Relaxed structures from a DFT study of Ga substituting for Ag at the Σ5 (310)[001] symmetric tilt grain boundary in fcc Ag; one Ga atom per 0.27 nm² of boundary, pulled along its normal at 0 K with the lateral lattice held, 40-site bicrystal 4.1 Å across at its narrowest with boundaries 13 Å apart

They can include metastable forms, forms that only their symmetry keeps from distorting, and reference structures, such as a clean host or a free molecule. Many lattices were held, and may come from another functional. Learned potentials proposed many of the starting structures, and made any amorphous part.

A periodic cell (38 Ag and 2 Ga atoms), relaxed in r2SCAN with the lattice held, which leaves a tensile stress of 1.0 GPa along z:
40
Lattice="4.1059 0 0 0 6.492 0 0 0 26.7548" pbc="T T T"
Ag 3.073 2.223 0.01
Ga 1.023 0.272 1.359
Ag 3.075 4.799 1.812
Ag 1.024 2.807 2.357
Ag 3.076 0.938 3.046
Ag 1.023 5.456 3.768
Ag 3.077 3.525 4.396
Ag 1.024 1.607 5.045
Ag 3.077 6.156 5.71
Ag 1.024 4.218 6.374
Ag 3.077 2.274 7.017
Ag 1.024 0.337 7.681
Ag 3.078 4.885 8.346
Ag 1.025 2.968 8.994
Ag 3.078 1.037 9.623
Ag 1.026 5.555 10.346
Ag 3.078 3.686 11.035
Ag 1.024 1.694 11.579
Ga 3.081 6.223 12.034
Ag 3.076 2.175 13.4
Ag 1.022 4.272 13.381
Ag 3.075 6.071 14.585
Ag 1.023 1.601 15.203
Ag 3.075 3.56 15.822
Ag 1.022 5.464 16.467
Ag 3.075 0.955 17.133
Ag 1.022 2.904 17.799
Ag 3.075 4.859 18.439
Ag 1.022 0.315 19.095
Ag 3.075 2.271 19.747
Ag 1.022 4.222 20.401
Ag 3.075 6.179 21.053
Ag 1.022 1.635 21.708
Ag 3.075 3.589 22.349
Ag 1.022 5.538 23.014
Ag 3.075 1.029 23.68
Ag 1.022 2.933 24.327
Ag 3.075 4.892 24.944
Ag 1.021 0.422 25.563
Ag 1.022 4.319 26.747

A periodic cell (38 Ag and 2 Ga atoms), relaxed in r2SCAN with the lattice held, which leaves a tensile stress of 3.9 GPa along z:
40
Lattice="4.1059 0 0 0 6.492 0 0 0 27.5574" pbc="T T T"
Ag 3.071 2.216 0.01
Ag 1.019 4.297 0
Ga 1.008 0.253 1.386
Ag 3.071 4.768 1.887
Ag 1.019 2.786 2.434
Ag 3.071 0.909 3.16
Ag 1.02 5.441 3.886
Ag 3.075 3.51 4.535
Ag 1.022 1.594 5.199
Ag 3.077 6.146 5.885
Ag 1.025 4.215 6.566
Ag 3.079 2.273 7.228
Ag 1.027 0.342 7.909
Ag 3.081 4.894 8.594
Ag 1.029 2.979 9.259
Ag 3.082 1.047 9.909
Ag 1.034 5.579 10.634
Ag 3.085 3.702 11.359
Ag 1.03 1.72 11.908
Ga 3.098 6.236 12.408
Ag 3.08 2.194 13.795
Ag 1.023 4.276 13.786
Ag 3.076 6.084 15.01
Ag 1.025 1.621 15.667
Ag 3.076 3.571 16.293
Ag 1.023 5.485 16.968
Ag 3.076 0.96 17.641
Ag 1.022 2.911 18.333
Ag 3.075 4.862 18.99
Ag 1.022 0.317 19.671
Ag 3.075 2.269 20.337
Ag 1.022 4.22 21.015
Ag 3.075 6.171 21.682
Ag 1.021 1.626 22.362
Ag 3.074 3.578 23.02
Ag 1.021 5.528 23.711
Ag 3.074 1.004 24.384
Ag 1.021 2.918 25.058
Ag 3.073 4.868 25.685
Ag 1.02 0.407 26.342

A periodic cell (38 Ag and 2 Ga atoms), relaxed in r2SCAN with the lattice held, which leaves a tensile stress of 6.2 GPa along z:
40
Lattice="4.1059 0 0 0 6.492 0 0 0 28.3601" pbc="T T T"
Ag 3.075 2.103 0.352
Ga 1.024 0.214 1.419
Ag 3.076 4.761 1.945
Ag 1.024 2.795 2.551
Ag 3.078 0.895 3.282
Ag 1.026 5.447 4.01
Ag 3.08 3.513 4.68
Ag 1.027 1.598 5.363
Ag 3.081 6.155 6.06
Ag 1.029 4.225 6.753
Ag 3.083 2.283 7.44
Ag 1.03 0.353 8.134
Ag 3.084 4.91 8.832
Ag 1.031 2.995 9.513
Ag 3.085 1.061 10.182
Ag 1.033 5.609 10.914
Ag 3.085 3.714 11.65
Ag 1.032 1.744 12.24
Ga 3.093 6.285 12.768
Ag 1.029 4.376 13.883
Ag 3.082 2.265 14.204
Ag 3.079 6.083 15.417
Ag 1.027 1.636 16.125
Ag 3.079 3.582 16.793
Ag 1.025 5.506 17.47
Ag 3.078 0.962 18.137
Ag 1.024 2.916 18.864
Ag 3.076 4.873 19.538
Ag 1.023 0.325 20.243
Ag 3.076 2.274 20.923
Ag 1.023 4.224 21.623
Ag 3.076 6.172 22.302
Ag 1.022 1.624 23.006
Ag 3.075 3.583 23.68
Ag 1.022 5.537 24.411
Ag 3.075 0.992 25.074
Ag 1.022 2.917 25.744
Ag 3.075 4.863 26.422
Ag 1.021 0.416 27.131
Ag 1.022 4.219 28.34

A periodic cell (38 Ag and 2 Ga atoms), relaxed in r2SCAN with the lattice held, which leaves a tensile stress of 8.1 GPa along z:
40
Lattice="4.1059 0 0 0 6.492 0 0 0 29.1627" pbc="T T T"
Ag 3.091 2.081 0.529
Ga 1.048 0.199 1.466
Ag 3.092 4.766 2.017
Ag 1.04 2.804 2.656
Ag 3.093 0.885 3.408
Ag 1.038 5.441 4.14
Ag 3.091 3.508 4.82
Ag 1.037 1.592 5.521
Ag 3.088 6.15 6.231
Ag 1.034 4.222 6.943
Ag 3.086 2.278 7.645
Ag 1.031 0.35 8.357
Ag 3.083 4.908 9.067
Ag 1.029 2.992 9.768
Ag 3.081 1.059 10.448
Ag 1.026 5.616 11.181
Ag 3.078 3.699 11.935
Ag 1.023 1.736 12.569
Ga 3.074 6.3 13.12
Ag 1.022 4.417 14.066
Ag 3.074 2.303 14.606
Ag 3.071 6.068 15.825
Ag 1.019 1.623 16.59
Ag 3.071 3.571 17.295
Ag 1.018 5.504 17.978
Ag 3.072 0.949 18.64
Ag 1.019 2.905 19.399
Ag 3.072 4.87 20.091
Ag 1.02 0.325 20.816
Ag 3.073 2.276 21.517
Ag 1.021 4.227 22.23
Ag 3.074 6.178 22.93
Ag 1.022 1.631 23.655
Ag 3.076 3.598 24.347
Ag 1.024 5.554 25.107
Ag 3.078 0.999 25.769
Ag 1.025 2.932 26.45
Ag 3.081 4.879 27.157
Ag 1.029 0.434 27.923
Ag 1.035 4.195 29.142

A periodic cell (38 Ag and 2 Ga atoms), relaxed in r2SCAN with the lattice held, which leaves a tensile stress of 9.5 GPa along z:
40
Lattice="4.1059 0 0 0 6.492 0 0 0 29.9654" pbc="T T T"
Ag 3.098 2.097 0.689
Ga 1.051 0.204 1.5
Ag 3.097 4.793 2.096
Ag 1.044 2.83 2.766
Ag 3.096 0.894 3.532
Ag 1.043 5.453 4.277
Ag 3.096 3.517 4.965
Ag 1.04 1.6 5.684
Ag 3.093 6.159 6.406
Ag 1.038 4.227 7.136
Ag 3.089 2.279 7.852
Ag 1.035 0.351 8.582
Ag 3.086 4.905 9.304
Ag 1.032 2.988 10.022
Ag 3.082 1.055 10.711
Ag 1.026 5.61 11.455
Ag 3.077 3.673 12.222
Ag 1.022 1.711 12.892
Ga 3.065 6.296 13.488
Ag 1.017 4.402 14.298
Ag 3.074 2.301 15.001
Ag 3.074 6.06 16.258
Ag 1.02 1.601 17.069
Ag 3.076 3.551 17.794
Ag 1.021 5.489 18.499
Ag 3.075 0.932 19.158
Ag 1.023 2.886 19.938
Ag 3.076 4.857 20.653
Ag 1.023 0.314 21.392
Ag 3.078 2.268 22.114
Ag 1.025 4.22 22.835
Ag 3.079 6.172 23.559
Ag 1.027 1.631 24.297
Ag 3.082 3.604 25.012
Ag 1.03 5.557 25.793
Ag 3.085 1.002 26.452
Ag 1.031 2.942 27.157
Ag 3.087 4.893 27.882
Ag 1.035 0.437 28.694
Ag 1.041 4.199 29.95

A periodic cell (38 Ag and 2 Ga atoms), relaxed in r2SCAN with the lattice held, which leaves a tensile stress of 9.9 GPa along z:
40
Lattice="4.1059 0 0 0 6.492 0 0 0 30.3667" pbc="T T T"
Ag 1.036 4.233 0.013
Ag 3.095 2.157 0.828
Ga 1.047 0.255 1.484
Ag 3.095 4.856 2.153
Ag 1.042 2.881 2.854
Ag 3.095 0.923 3.617
Ag 1.041 5.48 4.363
Ag 3.093 3.539 5.051
Ag 1.04 1.615 5.777
Ag 3.092 6.165 6.502
Ag 1.039 4.23 7.238
Ag 3.092 2.277 7.958
Ag 1.038 0.341 8.694
Ag 3.091 4.892 9.418
Ag 1.039 2.969 10.145
Ag 3.092 1.027 10.833
Ag 1.04 5.584 11.579
Ag 3.093 3.627 12.343
Ag 1.04 1.654 13.041
Ga 3.098 6.257 13.705
Ag 1.041 4.35 14.372
Ag 3.087 2.27 15.181
Ag 3.076 6.106 16.542
Ag 1.024 1.625 17.328
Ag 3.075 3.564 18.069
Ag 1.022 5.5 18.781
Ag 3.075 0.941 19.434
Ag 1.022 2.889 20.222
Ag 3.074 4.86 20.946
Ag 1.021 0.316 21.684
Ag 3.074 2.266 22.413
Ag 1.021 4.215 23.138
Ag 3.074 6.165 23.866
Ag 1.022 1.622 24.605
Ag 3.076 3.594 25.329
Ag 1.024 5.542 26.117
Ag 3.077 0.985 26.771
Ag 1.024 2.922 27.482
Ag 3.079 4.86 28.226
Ag 1.027 0.382 29.008

A periodic cell (38 Ag and 2 Ga atoms), relaxed in PBEsol with the lattice held, which leaves a tensile stress of 1.1 GPa along z:
40
Lattice="4.0529 0 0 0 6.4082 0 0 0 26.4097" pbc="T T T"
Ag 3.041 2.173 0.01
Ga 1.014 0.278 1.329
Ag 3.041 4.746 1.777
Ag 1.015 2.78 2.326
Ag 3.041 0.933 3.01
Ag 1.015 5.392 3.712
Ag 3.041 3.484 4.331
Ag 1.015 1.587 4.977
Ag 3.041 6.073 5.63
Ag 1.015 4.156 6.284
Ag 3.041 2.24 6.919
Ag 1.014 0.323 7.573
Ag 3.041 4.81 8.226
Ag 1.015 2.912 8.871
Ag 3.04 1.004 9.492
Ag 1.014 5.464 10.195
Ag 3.041 3.616 10.873
Ag 1.014 1.652 11.427
Ga 3.041 6.12 11.875
Ag 3.04 2.154 13.219
Ag 1.014 4.233 13.188
Ag 3.04 5.997 14.399
Ag 1.014 1.574 14.994
Ag 3.04 3.512 15.609
Ag 1.013 5.39 16.25
Ag 3.04 0.943 16.908
Ag 1.013 2.864 17.559
Ag 3.04 4.794 18.195
Ag 1.014 0.307 18.84
Ag 3.04 2.241 19.484
Ag 1.014 4.165 20.129
Ag 3.04 6.099 20.774
Ag 1.014 1.612 21.418
Ag 3.04 3.542 22.055
Ag 1.014 5.462 22.705
Ag 3.04 1.016 23.364
Ag 1.014 2.894 24.005
Ag 3.041 4.832 24.619
Ag 1.014 0.409 25.215
Ag 1.014 4.252 26.394

A periodic cell (38 Ag and 2 Ga atoms), relaxed in PBEsol with the lattice held, which leaves a tensile stress of 4.5 GPa along z:
40
Lattice="4.0529 0 0 0 6.4082 0 0 0 27.202" pbc="T T T"
Ag 3.033 2.143 0.04
Ga 1.004 0.25 1.353
Ag 3.031 4.707 1.85
Ag 1.005 2.757 2.408
Ag 3.031 0.901 3.121
Ag 1.005 5.378 3.828
Ag 3.031 3.47 4.469
Ag 1.004 1.576 5.131
Ag 3.031 6.067 5.804
Ag 1.004 4.158 6.473
Ag 3.031 2.245 7.129
Ag 1.005 0.336 7.797
Ag 3.031 4.827 8.471
Ag 1.004 2.933 9.133
Ag 3.031 1.025 9.775
Ag 1.004 5.502 10.48
Ag 3.031 3.645 11.192
Ag 1.006 1.695 11.754
Ga 3.03 6.152 12.249
Ag 3.033 2.193 13.613
Ag 1.007 4.264 13.559
Ag 3.033 6.023 14.823
Ag 1.007 1.611 15.456
Ag 3.034 3.536 16.082
Ag 1.007 5.424 16.748
Ag 3.034 0.96 17.412
Ag 1.007 2.881 18.09
Ag 3.033 4.806 18.741
Ag 1.007 0.317 19.41
Ag 3.033 2.242 20.068
Ag 1.007 4.164 20.735
Ag 3.033 6.09 21.394
Ag 1.007 1.601 22.063
Ag 3.033 3.526 22.715
Ag 1.007 5.447 23.391
Ag 3.033 0.983 24.056
Ag 1.007 2.871 24.722
Ag 3.033 4.795 25.348
Ag 1.007 0.383 25.981
Ag 1.006 4.215 27.191

A periodic cell (38 Ag and 2 Ga atoms), relaxed in PBEsol with the lattice held, which leaves a tensile stress of 7.2 GPa along z:
40
Lattice="4.0529 0 0 0 6.4082 0 0 0 27.9943" pbc="T T T"
Ag 3.03 2.073 0.286
Ga 1.006 0.219 1.391
Ag 3.032 4.695 1.915
Ag 1.005 2.755 2.507
Ag 3.032 0.882 3.241
Ag 1.007 5.371 3.951
Ag 3.032 3.462 4.61
Ag 1.006 1.569 5.291
Ag 3.032 6.062 5.978
Ag 1.006 4.156 6.663
Ag 3.032 2.242 7.336
Ag 1.005 0.336 8.023
Ag 3.032 4.828 8.709
Ag 1.006 2.936 9.389
Ag 3.032 1.027 10.047
Ag 1.006 5.515 10.758
Ag 3.031 3.643 11.495
Ag 1.005 1.701 12.084
Ga 3.036 6.178 12.608
Ag 1.002 4.322 13.72
Ag 3.03 2.232 14.022
Ag 3.029 6.004 15.235
Ag 1.004 1.607 15.919
Ag 3.03 3.528 16.58
Ag 1.004 5.428 17.255
Ag 3.031 0.948 17.914
Ag 1.005 2.874 18.625
Ag 3.031 4.804 19.29
Ag 1.004 0.314 19.982
Ag 3.031 2.238 20.654
Ag 1.004 4.16 21.341
Ag 3.031 6.085 22.014
Ag 1.005 1.595 22.705
Ag 3.031 3.526 23.37
Ag 1.004 5.451 24.08
Ag 3.031 0.971 24.742
Ag 1.005 2.871 25.413
Ag 3.031 4.791 26.076
Ag 1.005 0.395 26.759
Ag 1.004 4.164 27.972

A periodic cell (38 Ag and 2 Ga atoms), relaxed in PBEsol with the lattice held, which leaves a tensile stress of 9.3 GPa along z:
40
Lattice="4.0529 0 0 0 6.4082 0 0 0 28.7866" pbc="T T T"
Ag 3.031 2.031 0.486
Ga 1.003 0.187 1.434
Ag 3.03 4.689 1.985
Ag 1.003 2.754 2.609
Ag 3.029 0.866 3.367
Ag 1.003 5.362 4.081
Ag 3.03 3.455 4.75
Ag 1.004 1.564 5.451
Ag 3.03 6.057 6.15
Ag 1.003 4.152 6.85
Ag 3.03 2.24 7.541
Ag 1.003 0.335 8.241
Ag 3.03 4.83 8.939
Ag 1.003 2.938 9.641
Ag 3.031 1.029 10.309
Ag 1.006 5.526 11.025
Ag 3.031 3.636 11.781
Ag 1.004 1.701 12.406
Ga 3.03 6.203 12.958
Ag 1.003 4.356 13.906
Ag 3.03 2.263 14.422
Ag 3.032 5.982 15.642
Ag 1.005 1.588 16.383
Ag 3.032 3.509 17.081
Ag 1.006 5.419 17.757
Ag 3.032 0.929 18.415
Ag 1.006 2.857 19.155
Ag 3.032 4.794 19.838
Ag 1.004 0.306 20.548
Ag 3.03 2.233 21.238
Ag 1.004 4.157 21.941
Ag 3.03 6.082 22.629
Ag 1.004 1.594 23.338
Ag 3.03 3.531 24.022
Ag 1.004 5.46 24.762
Ag 3.03 0.97 25.421
Ag 1.004 2.881 26.097
Ag 3.03 4.802 26.795
Ag 1.003 0.408 27.537
Ag 1.003 4.126 28.755

A periodic cell (38 Ag and 2 Ga atoms), relaxed in PBEsol with the lattice held, which leaves a tensile stress of 10.9 GPa along z:
40
Lattice="4.0529 0 0 0 6.4082 0 0 0 29.5789" pbc="T T T"
Ag 3.033 2.042 0.661
Ga 1.008 0.186 1.479
Ag 3.034 4.71 2.07
Ag 1.008 2.776 2.729
Ag 3.035 0.869 3.496
Ag 1.008 5.369 4.22
Ag 3.034 3.459 4.897
Ag 1.008 1.567 5.614
Ag 3.034 6.06 6.322
Ag 1.007 4.155 7.039
Ag 3.034 2.237 7.742
Ag 1.008 0.334 8.459
Ag 3.035 4.826 9.167
Ag 1.008 2.934 9.885
Ag 3.034 1.024 10.561
Ag 1.008 5.524 11.285
Ag 3.034 3.615 12.051
Ag 1.007 1.68 12.711
Ga 3.034 6.205 13.305
Ag 1.007 4.347 14.115
Ag 3.032 2.265 14.809
Ag 3.031 5.969 16.059
Ag 1.005 1.569 16.853
Ag 3.032 3.493 17.578
Ag 1.005 5.411 18.269
Ag 3.032 0.917 18.926
Ag 1.006 2.845 19.69
Ag 3.031 4.789 20.39
Ag 1.005 0.305 21.116
Ag 3.031 2.233 21.823
Ag 1.005 4.159 22.539
Ag 3.032 6.088 23.248
Ag 1.006 1.603 23.973
Ag 3.033 3.546 24.673
Ag 1.006 5.475 25.437
Ag 3.032 0.982 26.095
Ag 1.006 2.9 26.785
Ag 3.033 4.824 27.509
Ag 1.006 0.426 28.306
Ag 1.007 4.127 29.55

A periodic cell (38 Ag and 2 Ga atoms), relaxed in PBEsol with the lattice held, which leaves a tensile stress of 11.4 GPa along z:
40
Lattice="4.0529 0 0 0 6.4082 0 0 0 29.975" pbc="T T T"
Ag 3.033 2.08 0.778
Ga 1.006 0.21 1.488
Ag 3.032 4.748 2.128
Ag 1.007 2.807 2.807
Ag 3.034 0.888 3.58
Ag 1.008 5.388 4.301
Ag 3.035 3.475 4.984
Ag 1.009 1.577 5.706
Ag 3.035 6.067 6.418
Ag 1.009 4.16 7.142
Ag 3.035 2.239 7.851
Ag 1.009 0.332 8.572
Ag 3.035 4.821 9.286
Ag 1.007 2.924 10.011
Ag 3.035 1.01 10.687
Ag 1.01 5.511 11.419
Ag 3.038 3.586 12.18
Ag 1.01 1.648 12.866
Ga 3.038 6.186 13.506
Ag 1.012 4.312 14.212
Ag 3.037 2.249 15
Ag 3.033 6.004 16.32
Ag 1.007 1.586 17.112
Ag 3.033 3.506 17.847
Ag 1.006 5.424 18.546
Ag 3.033 0.929 19.203
Ag 1.007 2.854 19.973
Ag 3.032 4.796 20.68
Ag 1.004 0.311 21.41
Ag 3.03 2.239 22.125
Ag 1.004 4.162 22.843
Ag 3.031 6.089 23.557
Ag 1.004 1.603 24.29
Ag 3.03 3.546 24.995
Ag 1.004 5.472 25.767
Ag 3.031 0.977 26.423
Ag 1.004 2.894 27.121
Ag 3.031 4.813 27.857
Ag 1.005 0.397 28.649
Ag 1.007 4.149 29.969

A periodic cell (38 Ag and 2 Ga atoms), relaxed in PBEsol with the lattice held, which leaves a tensile stress of 11.3 GPa along z:
40
Lattice="4.0529 0 0 0 6.4082 0 0 0 30.1731" pbc="T T T"
Ag 1.002 4.189 0.03
Ag 3.027 2.149 0.892
Ga 1.004 0.257 1.477
Ag 3.034 4.806 2.173
Ag 1.006 2.858 2.881
Ag 3.033 0.918 3.633
Ag 1.007 5.418 4.359
Ag 3.035 3.499 5.035
Ag 1.008 1.597 5.759
Ag 3.035 6.08 6.474
Ag 1.008 4.169 7.193
Ag 3.035 2.245 7.903
Ag 1.009 0.332 8.624
Ag 3.035 4.818 9.336
Ag 1.009 2.915 10.061
Ag 3.035 0.998 10.736
Ag 1.009 5.497 11.461
Ag 3.038 3.559 12.218
Ag 1.011 1.608 12.923
Ga 3.039 6.16 13.617
Ag 1.014 4.266 14.207
Ag 3.034 2.223 15.066
Ag 3.03 6.073 16.513
Ag 1.004 1.639 17.25
Ag 3.032 3.542 18.008
Ag 1.006 5.454 18.703
Ag 3.031 0.955 19.345
Ag 1.006 2.871 20.122
Ag 3.031 4.813 20.832
Ag 1.005 0.322 21.557
Ag 3.032 2.242 22.27
Ag 1.007 4.16 22.986
Ag 3.033 6.08 23.7
Ag 1.006 1.59 24.425
Ag 3.033 3.529 25.132
Ag 1.008 5.445 25.91
Ag 3.034 0.945 26.555
Ag 1.007 2.859 27.244
Ag 3.035 4.759 28.009
Ag 1.009 0.324 28.738

A periodic cell (38 Ag and 2 Ga atoms), relaxed in RPBE with the lattice held, which leaves a tensile stress of 0.6 GPa along z:
40
Lattice="4.2114 0 0 0 6.6588 0 0 0 27.4423" pbc="T T T"
Ga 1.049 0.284 1.383
Ag 3.155 4.921 1.857
Ag 1.05 2.882 2.414
Ag 3.155 0.961 3.13
Ag 1.05 5.596 3.862
Ag 3.155 3.615 4.506
Ag 1.05 1.646 5.17
Ag 3.155 6.31 5.854
Ag 1.05 4.324 6.536
Ag 3.156 2.33 7.19
Ag 1.05 0.344 7.872
Ag 3.156 5.008 8.556
Ag 1.05 3.039 9.218
Ag 3.156 1.058 9.864
Ag 1.051 5.692 10.596
Ag 3.156 3.771 11.314
Ag 1.05 1.733 11.866
Ga 3.157 6.369 12.342
Ag 3.155 2.209 13.739
Ag 1.051 4.35 13.738
Ag 3.155 6.213 14.964
Ag 1.049 1.625 15.594
Ag 3.155 3.633 16.227
Ag 1.049 5.59 16.892
Ag 3.155 0.967 17.571
Ag 1.049 2.966 18.255
Ag 3.155 4.971 18.908
Ag 1.049 0.313 19.582
Ag 3.155 2.32 20.25
Ag 1.05 4.324 20.918
Ag 3.154 6.331 21.586
Ag 1.049 1.673 22.26
Ag 3.155 3.679 22.912
Ag 1.05 5.677 23.596
Ag 3.155 1.055 24.275
Ag 1.049 3.01 24.941
Ag 3.155 5.019 25.573
Ag 1.049 0.431 26.204
Ag 3.156 2.293 27.437
Ag 1.05 4.436 27.428

A periodic cell (38 Ag and 2 Ga atoms), relaxed in RPBE with the lattice held, which leaves a tensile stress of 2.7 GPa along z:
40
Lattice="4.2114 0 0 0 6.6588 0 0 0 28.2655" pbc="T T T"
Ag 1.046 4.414 -0.001
Ga 1.048 0.262 1.413
Ag 3.153 4.887 1.938
Ag 1.048 2.858 2.498
Ag 3.154 0.926 3.252
Ag 1.047 5.579 3.983
Ag 3.153 3.598 4.649
Ag 1.047 1.63 5.331
Ag 3.153 6.298 6.035
Ag 1.047 4.321 6.731
Ag 3.153 2.328 7.406
Ag 1.047 0.349 8.104
Ag 3.152 5.019 8.809
Ag 1.047 3.053 9.487
Ag 3.152 1.069 10.154
Ag 1.045 5.722 10.891
Ag 3.151 3.79 11.636
Ag 1.047 1.764 12.199
Ga 3.148 6.389 12.725
Ag 3.155 2.242 14.139
Ag 1.052 4.37 14.146
Ag 3.156 6.24 15.399
Ag 1.049 1.658 16.068
Ag 3.155 3.658 16.709
Ag 1.049 5.624 17.405
Ag 3.155 0.983 18.091
Ag 1.048 2.983 18.801
Ag 3.154 4.986 19.472
Ag 1.048 0.324 20.172
Ag 3.153 2.326 20.855
Ag 1.047 4.328 21.548
Ag 3.153 6.33 22.231
Ag 1.048 1.669 22.931
Ag 3.153 3.67 23.602
Ag 1.047 5.672 24.313
Ag 3.152 1.031 24.997
Ag 1.047 2.997 25.694
Ag 3.152 4.996 26.335
Ag 1.046 0.415 27.004
Ag 3.148 2.287 28.258

A periodic cell (38 Ag and 2 Ga atoms), relaxed in RPBE with the lattice held, which leaves a tensile stress of 4.3 GPa along z:
40
Lattice="4.2114 0 0 0 6.6588 0 0 0 29.0888" pbc="T T T"
Ag 3.157 2.173 0.36
Ga 1.054 0.221 1.449
Ag 3.158 4.874 2.005
Ag 1.053 2.86 2.618
Ag 3.158 0.905 3.369
Ag 1.053 5.576 4.11
Ag 3.158 3.59 4.797
Ag 1.053 1.624 5.492
Ag 3.158 6.3 6.206
Ag 1.053 4.32 6.918
Ag 3.158 2.327 7.618
Ag 1.053 0.348 8.329
Ag 3.158 5.024 9.044
Ag 1.052 3.056 9.74
Ag 3.158 1.072 10.427
Ag 1.052 5.745 11.165
Ag 3.158 3.785 11.913
Ag 1.052 1.773 12.54
Ga 3.156 6.433 13.094
Ag 1.053 4.492 14.136
Ag 3.158 2.327 14.561
Ag 3.157 6.233 15.818
Ag 1.052 1.665 16.542
Ag 3.156 3.658 17.245
Ag 1.051 5.637 17.937
Ag 3.156 0.973 18.602
Ag 1.051 2.977 19.354
Ag 3.157 4.989 20.046
Ag 1.05 0.326 20.766
Ag 3.156 2.324 21.463
Ag 1.05 4.324 22.178
Ag 3.156 6.324 22.875
Ag 1.051 1.659 23.597
Ag 3.156 3.67 24.288
Ag 1.05 5.673 25.037
Ag 3.155 1.009 25.706
Ag 1.05 2.987 26.403
Ag 3.156 4.979 27.096
Ag 1.049 0.413 27.816
Ag 1.051 4.335 29.077

A periodic cell (38 Ag and 2 Ga atoms), relaxed in RPBE with the lattice held, which leaves a tensile stress of 5.6 GPa along z:
40
Lattice="4.2114 0 0 0 6.6588 0 0 0 29.9121" pbc="T T T"
Ag 3.155 2.146 0.591
Ga 1.049 0.2 1.497
Ag 3.155 4.881 2.09
Ag 1.049 2.87 2.737
Ag 3.155 0.895 3.507
Ag 1.049 5.575 4.253
Ag 3.156 3.592 4.95
Ag 1.051 1.625 5.662
Ag 3.156 6.302 6.389
Ag 1.051 4.323 7.121
Ag 3.156 2.329 7.831
Ag 1.051 0.352 8.563
Ag 3.158 5.028 9.288
Ag 1.052 3.062 10.003
Ag 3.157 1.078 10.697
Ag 1.05 5.758 11.443
Ag 3.157 3.782 12.213
Ag 1.051 1.772 12.863
Ga 3.158 6.456 13.457
Ag 1.05 4.508 14.355
Ag 3.155 2.349 14.968
Ag 3.151 6.234 16.244
Ag 1.047 1.663 17.033
Ag 3.154 3.659 17.758
Ag 1.047 5.643 18.465
Ag 3.153 0.968 19.129
Ag 1.046 2.972 19.905
Ag 3.153 4.99 20.619
Ag 1.045 0.328 21.354
Ag 3.152 2.327 22.074
Ag 1.046 4.327 22.799
Ag 3.153 6.327 23.517
Ag 1.047 1.664 24.255
Ag 3.152 3.683 24.968
Ag 1.047 5.684 25.744
Ag 3.153 1.011 26.408
Ag 1.047 2.997 27.114
Ag 3.154 4.993 27.838
Ag 1.048 0.422 28.625
Ag 1.049 4.307 29.9

A periodic cell (38 Ag and 2 Ga atoms), relaxed in RPBE with the lattice held, which leaves a tensile stress of 6.5 GPa along z:
40
Lattice="4.2114 0 0 0 6.6588 0 0 0 30.7353" pbc="T T T"
Ag 1.047 4.319 0.019
Ag 3.155 2.185 0.819
Ga 1.049 0.226 1.518
Ag 3.155 4.937 2.191
Ag 1.05 2.923 2.887
Ag 3.156 0.918 3.66
Ag 1.051 5.599 4.411
Ag 3.157 3.612 5.112
Ag 1.051 1.639 5.838
Ag 3.157 6.314 6.575
Ag 1.052 4.33 7.323
Ag 3.156 2.33 8.041
Ag 1.051 0.347 8.79
Ag 3.156 5.023 9.525
Ag 1.051 3.049 10.252
Ag 3.156 1.064 10.953
Ag 1.051 5.744 11.702
Ag 3.155 3.739 12.476
Ag 1.049 1.724 13.174
Ga 3.155 6.436 13.843
Ag 1.049 4.475 14.545
Ag 3.153 2.342 15.346
Ag 3.148 6.288 16.738
Ag 1.043 1.689 17.543
Ag 3.147 3.677 18.297
Ag 1.041 5.664 19.019
Ag 3.148 0.986 19.674
Ag 1.042 2.98 20.469
Ag 3.146 4.999 21.202
Ag 1.042 0.334 21.945
Ag 3.146 2.331 22.685
Ag 1.041 4.328 23.411
Ag 3.147 6.324 24.151
Ag 1.041 1.659 24.896
Ag 3.147 3.678 25.628
Ag 1.042 5.671 26.423
Ag 3.147 0.993 27.077
Ag 1.041 2.979 27.8
Ag 3.148 4.967 28.556
Ag 1.043 0.368 29.357

A periodic cell (38 Ag and 2 Ga atoms), relaxed in RPBE with the lattice held, which leaves a tensile stress of 6.5 GPa along z:
40
Lattice="4.2114 0 0 0 6.6588 0 0 0 30.9411" pbc="T T T"
Ag 1.049 4.351 0.051
Ag 3.159 2.225 0.888
Ga 1.052 0.254 1.512
Ag 3.157 4.965 2.227
Ag 1.051 2.941 2.933
Ag 3.155 0.926 3.701
Ag 1.049 5.606 4.452
Ag 3.155 3.614 5.149
Ag 1.048 1.636 5.877
Ag 3.153 6.305 6.616
Ag 1.047 4.317 7.361
Ag 3.153 2.315 8.081
Ag 1.046 0.327 8.828
Ag 3.152 4.994 9.565
Ag 1.048 3.016 10.294
Ag 3.154 1.025 10.992
Ag 1.047 5.705 11.741
Ag 3.153 3.687 12.505
Ag 1.046 1.658 13.218
Ga 3.151 6.377 13.953
Ag 1.046 4.402 14.539
Ag 3.152 2.286 15.396
Ag 3.153 6.35 16.935
Ag 1.047 1.735 17.688
Ag 3.153 3.71 18.474
Ag 1.047 5.693 19.187
Ag 3.152 1.011 19.835
Ag 1.047 2.999 20.634
Ag 3.153 5.017 21.372
Ag 1.047 0.349 22.109
Ag 3.154 2.34 22.85
Ag 1.047 4.334 23.58
Ag 3.153 6.326 24.318
Ag 1.047 1.657 25.06
Ag 3.153 3.677 25.797
Ag 1.047 5.664 26.595
Ag 3.152 0.982 27.244
Ag 1.047 2.965 27.962
Ag 3.152 4.943 28.736
Ag 1.048 0.33 29.504
